Relaxed structures: P3221 SiO2(01-11) on Cmcm CsCuO(100)

3 cells of SiO2(01-11) on 2 of CsCuO(100), with [1-101] along [001]; the film is strained by +4.2% and −3.6% in the plane and +0.4% along its normal. The learned potential PET-MAD placed the film on the substrate, for up to three pairs of terminations. DFT then relaxed up to 6 Å on each side of the interface, with the rest of the substrate held and the rest of the film rigid, and the same atoms of each slab alone.

The interface (32 Cs, 32 Cu, 140 O and 54 Si atoms), relaxed in r2SCAN+rVV10:
258
Lattice="9.8321 0 0 0 10.2176 0 0 0 56" pbc="T T F"
Cs 1.233 2.037 6.912
Cs 6.149 2.037 6.912
Cs 3.693 8.2 6.918
Cs 8.609 8.2 6.918
O 3.677 3.778 7.069
O 8.593 3.778 7.069
Cu 2.45 5.121 7.061
Cu 4.91 5.117 7.061
Cu 7.366 5.121 7.061
Cu 9.826 5.117 7.061
O 1.221 6.461 7.068
O 6.137 6.461 7.068
O 1.227 1.343 9.845
O 6.143 1.343 9.845
Cu 0 0.002 9.851
Cu 2.457 0.006 9.851
Cu 4.916 0.002 9.851
Cu 7.373 0.006 9.851
O 3.684 8.884 9.852
O 8.6 8.884 9.852
Cs 3.691 3.24 9.993
Cs 8.607 3.24 9.993
Cs 1.236 6.99 9.996
Cs 6.153 6.99 9.996
Cs 1.229 1.838 12.952
Cs 6.145 1.838 12.952
O 3.687 3.764 12.952
O 8.603 3.764 12.952
Cu 0 5.109 12.952
Cu 2.458 5.109 12.952
Cu 4.916 5.109 12.952
Cu 7.374 5.109 12.952
O 1.229 6.453 12.952
O 6.145 6.453 12.952
Cs 3.687 8.38 12.952
Cs 8.603 8.38 12.952
Cu 0 0 15.955
Cu 2.458 0 15.955
Cu 4.916 0 15.955
Cu 7.374 0 15.955
O 1.229 1.344 15.955
O 6.145 1.344 15.955
Cs 3.687 3.271 15.955
Cs 8.603 3.271 15.955
Cs 1.229 6.947 15.955
Cs 6.145 6.947 15.955
O 3.687 8.873 15.955
O 8.603 8.873 15.955
Cs 1.229 1.838 18.958
Cs 6.145 1.838 18.958
O 3.687 3.764 18.958
O 8.603 3.764 18.958
Cu 0 5.109 18.958
Cu 2.458 5.109 18.958
Cu 4.916 5.109 18.958
Cu 7.374 5.109 18.958
O 1.229 6.453 18.958
O 6.145 6.453 18.958
Cs 3.687 8.38 18.958
Cs 8.603 8.38 18.958
Cu 0 0 21.962
Cu 2.458 0 21.962
Cu 4.916 0 21.962
Cu 7.374 0 21.962
O 1.229 1.344 21.962
O 6.145 1.344 21.962
Cs 3.687 3.271 21.962
Cs 8.603 3.271 21.962
Cs 1.229 6.947 21.962
Cs 6.145 6.947 21.962
O 3.687 8.873 21.962
O 8.603 8.873 21.962
Cs 1.23 1.94 24.785
Cs 3.68 8.337 24.834
Cu 4.921 5.094 24.932
Cu 7.386 5.071 24.934
O 6.163 6.412 24.911
O 3.671 3.793 24.963
O 8.645 3.781 25.002
Cu 2.459 5.136 25.044
Cu 0.009 5.153 25.03
Cs 8.624 8.399 24.961
Cs 5.876 1.728 25.116
O 1.24 6.476 25.105
O 3.362 0.572 26.616
Cu 1.716 10.183 27.118
O 0.081 9.477 27.247
Cs 6.329 6.596 27.917
Cu 4.076 9.844 27.929
Cs 9.101 3.609 28.012
Cu 8.775 0.288 28.123
Cs 3.492 3.143 28.053
Cs 1.458 7.068 28.156
Cu 6.351 9.898 28.85
O 7.511 1.358 29.036
O 4.709 8.698 29.206
O 4.205 5.355 29.726
O 7.528 8.492 29.748
O 0.941 2.339 29.852
Si 7.473 1.558 30.641
O 6.643 5.22 30.813
O 0.097 8.472 30.836
Si 4.3 8.533 30.753
O 3.324 1.879 30.896
O 2.668 8.488 30.856
Si 5.02 5.643 31.02
Si 8.348 8.925 31.008
O 5.923 1.816 31.066
Si 1.751 2.29 31.171
O 8.119 2.972 31.163
O 8.207 0.316 31.393
O 9.264 5.222 31.358
O 4.973 7.234 31.456
Si 7.817 4.485 31.603
O 4.701 9.831 31.633
Si 4.567 1.214 31.672
Si 1.38 8.053 31.69
O 1.593 6.442 31.921
O 1.706 3.797 31.954
Si 0.822 5.083 32.145
O 4.641 4.817 32.401
O 7.906 8.168 32.398
O 1.342 1.323 32.451
O 4.396 1.62 33.23
O 7.628 4.682 33.22
O 1.192 8.611 33.19
O 0.339 4.976 33.947
Si 1.19 1.488 34.037
Si 4.496 4.939 33.985
Si 7.749 8.339 33.969
O 6.865 1.615 34.17
O 3.596 8.44 34.183
O 9.468 1.774 34.401
O 2.917 5.176 34.371
Si 8.483 5.355 34.391
O 6.216 8.582 34.404
Si 5.321 2.034 34.462
Si 2.075 8.892 34.498
O 5.195 6.254 34.608
O 8.383 6.943 34.589
O 8.482 9.633 34.608
O 1.902 2.814 34.656
O 5.117 3.631 34.725
O 1.866 0.245 34.832
Si 8.162 0.98 34.9
Si 1.674 4.357 34.928
Si 4.901 7.817 34.901
O 4.818 1.196 35.742
O 8.095 4.602 35.742
O 1.54 8.008 35.742
O 7.956 1.233 36.492
O 1.402 4.639 36.492
O 4.679 8.044 36.492
Si 4.668 1.295 37.345
Si 7.945 4.701 37.345
Si 1.39 8.107 37.345
O 0.53 1.386 37.495
O 3.807 4.792 37.495
O 7.085 8.198 37.495
O 3.116 1.552 37.702
O 6.394 4.958 37.702
O 9.671 8.364 37.702
Si 8.805 1.752 37.764
Si 2.25 5.158 37.764
Si 5.527 8.564 37.764
O 5.406 2.608 37.925
O 8.684 6.014 37.925
O 2.129 9.42 37.925
O 8.559 3.345 37.987
O 2.005 6.751 37.987
O 5.282 10.156 37.987
Si 1.825 0.764 38.237
Si 5.103 4.17 38.237
Si 8.38 7.576 38.237
O 8.328 0.954 39.078
O 1.774 4.36 39.078
O 5.051 7.766 39.078
O 1.635 0.99 39.829
O 4.912 4.396 39.829
O 8.19 7.802 39.829
Si 8.178 1.053 40.682
Si 1.624 4.459 40.682
Si 4.901 7.865 40.682
O 4.041 1.144 40.831
O 7.318 4.55 40.831
O 0.763 7.956 40.831
O 6.627 1.31 41.038
O 0.072 4.715 41.038
O 3.349 8.121 41.038
Si 2.483 1.51 41.1
Si 5.761 4.916 41.1
Si 9.038 8.322 41.1
O 8.917 2.366 41.261
O 2.238 3.102 41.323
O 2.362 5.772 41.261
O 5.515 6.508 41.323
O 5.639 9.178 41.261
O 8.793 9.914 41.323
Si 5.336 0.522 41.573
Si 8.613 3.928 41.573
Si 2.058 7.334 41.573
O 2.007 0.711 42.414
O 5.284 4.117 42.414
O 8.562 7.523 42.414
O 5.145 0.748 43.165
O 8.423 4.154 43.165
O 1.868 7.56 43.165
Si 1.843 0.806 44.015
Si 5.121 4.212 44.015
Si 8.398 7.618 44.015
O 7.562 0.907 44.091
O 1.008 4.313 44.091
O 4.285 7.719 44.091
O 0.296 1.028 44.37
Si 6.019 1.255 44.413
O 3.573 4.434 44.37
Si 9.296 4.661 44.413
O 6.85 7.84 44.37
Si 2.742 8.067 44.413
O 2.579 2.107 44.62
O 5.856 5.513 44.62
O 9.133 8.919 44.62
O 5.748 2.856 44.723
O 9.025 6.262 44.723
O 2.47 9.668 44.723
Si 8.816 0.276 44.915
Si 2.261 3.682 44.915
Si 5.538 7.088 44.915
O 5.561 0.417 45.707
O 8.838 3.823 45.707
O 2.283 7.229 45.707
O 8.525 0.54 46.464
O 1.97 3.946 46.464
O 5.247 7.352 46.464
Si 5.365 0.426 47.302
O 1.106 0.699 47.334
Si 8.642 3.832 47.302
O 4.384 4.105 47.334
Si 2.087 7.238 47.302
O 7.661 7.511 47.334
O 3.769 0.764 47.527
O 7.047 4.17 47.527
O 0.492 7.576 47.527
Si 5.713 3.364 47.574
Si 8.991 6.77 47.574
Si 2.436 10.176 47.574
Si 9.31 0.867 47.89
O 5.978 1.839 47.882
Si 2.755 4.272 47.89
O 9.256 5.244 47.882
Si 6.032 7.678 47.89
O 2.701 8.65 47.882
O 9.141 2.52 48.014
O 2.586 5.926 48.014
O 5.863 9.332 48.014
O 2.462 3.374 49.088
O 5.739 6.78 49.088
O 9.016 10.186 49.088

The strained slab of P3221 SiO2(01-11) alone (108 O and 54 Si atoms), relaxed in r2SCAN+rVV10:
162
Lattice="9.8321 0 0 0 10.2176 0 0 0 33.6" pbc="T T F"
O 1.225 3.53 7.325
O 3.943 5.02 7.282
O 7.064 8.913 7.446
O 3.402 2.026 8.098
O 6.616 5.095 8.1
O 1.509 6.447 8.115
O 9.81 8.719 8.075
Si 1.034 4.918 8.245
O 2.671 8.647 8.159
Si 5 5.414 8.315
O 9.271 5.171 8.373
Si 2.033 2.788 8.549
Si 4.206 8.463 8.495
Si 8.21 9.025 8.458
O 6.027 1.846 8.584
Si 1.252 7.944 8.648
O 4.932 7.115 8.734
O 4.733 9.904 8.826
Si 4.558 1.297 8.922
Si 7.88 4.666 8.973
O 8.277 0.37 9.191
O 8.16 3.057 9.198
Si 7.42 1.675 9.344
O 1.329 1.656 9.517
O 1.911 4.174 9.46
O 4.774 4.725 9.805
O 8.059 8.086 9.819
O 1.263 8.046 10.294
O 4.325 1.616 10.501
O 7.697 5.211 10.488
Si 1.181 1.544 11.125
O 6.893 1.562 11.204
Si 4.556 4.933 11.354
O 0.335 5.072 11.449
Si 7.782 8.293 11.363
O 3.604 8.386 11.351
O 9.447 1.754 11.546
O 1.743 0.099 11.629
O 6.206 8.618 11.637
Si 2.001 8.7 11.575
Si 5.277 2.046 11.708
O 3.014 5.135 11.779
Si 8.633 5.497 11.754
O 1.878 2.786 11.902
O 5.264 6.263 11.923
O 8.489 9.62 11.972
O 5.24 3.606 12.057
Si 1.639 4.385 12.136
Si 4.91 7.813 12.149
Si 8.224 0.952 12.166
O 8.424 7.051 12.179
O 4.812 1.202 12.977
O 8.09 4.608 12.977
O 1.535 8.014 12.977
O 7.951 1.239 13.728
O 1.396 4.645 13.728
O 4.674 8.051 13.728
Si 4.662 1.302 14.581
Si 7.94 4.708 14.581
Si 1.385 8.114 14.581
O 0.525 1.393 14.73
O 3.802 4.799 14.73
O 7.079 8.204 14.73
O 3.111 1.558 14.937
O 6.388 4.964 14.937
O 9.666 8.37 14.937
Si 8.8 1.759 14.999
Si 2.245 5.165 14.999
Si 5.522 8.571 14.999
O 5.401 2.615 15.16
O 8.554 3.351 15.222
O 8.678 6.021 15.16
O 1.999 6.757 15.222
O 2.123 9.427 15.16
O 5.277 10.163 15.222
Si 1.82 0.771 15.472
Si 5.097 4.177 15.472
Si 8.374 7.582 15.472
O 8.323 0.96 16.313
O 1.768 4.366 16.313
O 5.045 7.772 16.313
O 1.629 0.997 17.064
O 4.907 4.402 17.064
O 8.184 7.808 17.064
Si 8.173 1.059 17.917
Si 1.618 4.465 17.917
Si 4.896 7.871 17.917
O 4.035 1.15 18.066
O 7.312 4.556 18.066
O 0.758 7.962 18.066
O 6.622 1.316 18.273
Si 2.478 1.516 18.336
O 0.067 4.722 18.273
Si 5.755 4.922 18.336
O 3.344 8.127 18.273
Si 9.033 8.328 18.336
O 8.911 2.372 18.496
O 2.357 5.778 18.496
O 5.634 9.184 18.496
O 2.232 3.109 18.558
O 5.51 6.514 18.558
O 8.787 9.92 18.558
Si 5.33 0.528 18.808
Si 8.608 3.934 18.808
Si 2.053 7.34 18.808
O 2.001 0.718 19.649
O 5.279 4.123 19.649
O 8.556 7.529 19.649
O 5.14 0.754 20.4
O 8.418 4.16 20.4
O 1.863 7.566 20.4
Si 1.838 0.813 21.25
O 7.557 0.914 21.326
Si 5.115 4.218 21.25
O 1.002 4.32 21.326
Si 8.393 7.624 21.25
O 4.28 7.726 21.326
O 0.29 1.034 21.605
Si 6.014 1.261 21.648
O 3.568 4.44 21.605
Si 9.291 4.667 21.648
O 6.845 7.846 21.605
Si 2.736 8.073 21.648
O 2.573 2.114 21.855
O 5.851 5.519 21.855
O 9.128 8.925 21.855
O 5.742 2.862 21.958
O 9.02 6.268 21.958
O 2.465 9.674 21.958
Si 8.81 0.282 22.15
Si 2.255 3.688 22.15
Si 5.533 7.094 22.15
O 5.555 0.423 22.942
O 8.833 3.829 22.942
O 2.278 7.235 22.942
O 8.519 0.547 23.699
O 1.965 3.953 23.699
O 5.242 7.359 23.699
Si 5.359 0.433 24.537
Si 8.637 3.838 24.537
Si 2.082 7.244 24.537
O 1.101 0.705 24.57
O 4.378 4.111 24.57
O 7.656 7.517 24.57
O 3.764 0.771 24.762
Si 5.708 3.37 24.809
O 7.042 4.176 24.762
Si 8.986 6.776 24.809
O 0.487 7.582 24.762
Si 2.431 10.182 24.809
Si 9.305 0.873 25.125
O 5.973 1.845 25.117
Si 2.75 4.279 25.125
O 9.25 5.251 25.117
Si 6.027 7.685 25.125
O 2.696 8.656 25.117
O 9.135 2.527 25.249
O 2.581 5.933 25.249
O 5.858 9.338 25.249
O 2.456 3.381 26.323
O 5.733 6.787 26.323
O 9.011 10.193 26.323
